Relaxed crystal structures

ScGaAl2O6 (P21/m), relaxed in r2SCAN:
{"group": "P2_1/m", "cell": {"a": 12.315, "b": 3.055, "c": 5.78, "beta": 102.48}, "sites": [["Al", "2e", 0.8291, 0.25, 0.7761], ["Al", "2e", 0.6523, 0.25, 0.1944], ["Sc", "2e", 0.0977, 0.25, 0.6986], ["Ga", "2e", 0.4093, 0.25, 0.3203], ["O", "2e", 0.9005, 0.25, 0.0728], ["O", "2e", 0.5883, 0.25, 0.8899], ["O", "2e", 0.2467, 0.25, 0.27], ["O", "2e", 0.2724, 0.25, 0.7621], ["O", "2e", 0.9174, 0.25, 0.5703], ["O", "2e", 0.5756, 0.25, 0.4264]]}

ScInAl2O6 (P21/m), relaxed in r2SCAN:
{"group": "P2_1/m", "cell": {"a": 12.726, "b": 3.136, "c": 5.877, "beta": 101.43}, "sites": [["Al", "2e", 0.8428, 0.25, 0.7958], ["Al", "2e", 0.6653, 0.25, 0.2154], ["Sc", "2e", 0.0954, 0.25, 0.6861], ["In", "2e", 0.4016, 0.25, 0.3069], ["O", "2e", 0.9051, 0.25, 0.0916], ["O", "2e", 0.5978, 0.25, 0.9267], ["O", "2e", 0.2268, 0.25, 0.2463], ["O", "2e", 0.2648, 0.25, 0.7414], ["O", "2e", 0.9223, 0.25, 0.5771], ["O", "2e", 0.5816, 0.25, 0.4261]]}

ScInAl2O6 (P-3m1), relaxed in r2SCAN:
{"group": "P-3m1", "cell": {"a": 3.235, "c": 11.689}, "sites": [["Sc", "1a", 0, 0, 0], ["In", "1b", 0, 0, 0.5], ["Al", "2d", "1/3", "2/3", 0.245], ["O", "2c", 0, 0, 0.2445], ["O", "2d", "1/3", "2/3", 0.0861], ["O", "2d", "1/3", "2/3", 0.406]]}

ScInAl2O6 (P2/m), relaxed in r2SCAN:
{"group": "P2/m", "cell": {"a": 12.747, "b": 3.136, "c": 5.88, "beta": 101.57}, "sites": [["Al", "2m", 0.0881, 0, 0.788], ["Sc", "2n", 0.1501, 0.5, 0.3045], ["O", "2m", 0.1506, 0, 0.0838], ["O", "2n", 0.0176, 0.5, 0.7482], ["O", "2m", 0.1662, 0, 0.5681], ["Al", "2n", 0.5898, 0.5, 0.7917], ["In", "2m", 0.3453, 0, 0.6845], ["O", "2n", 0.6567, 0.5, 0.0814], ["O", "2m", 0.4798, 0, 0.2525], ["O", "2n", 0.6737, 0.5, 0.5826]]}

ScInAl2O6 (P21/m), relaxed in r2SCAN:
{"group": "P2_1/m", "cell": {"a": 5.234, "b": 7.282, "c": 4.998, "beta": 89.97}, "sites": [["Sc", "2e", 0.0657, 0.25, 0.4798], ["In", "2e", 0.5615, 0.25, 0.0175], ["Al", "2a", 0, 0, 0], ["Al", "2d", 0.5, 0, 0.5], ["O", "2e", 0.4543, 0.25, 0.6106], ["O", "2e", 0.9574, 0.25, 0.8818], ["O", "4f", 0.1934, 0.558, 0.6903], ["O", "4f", 0.7006, 0.5611, 0.8024]]}
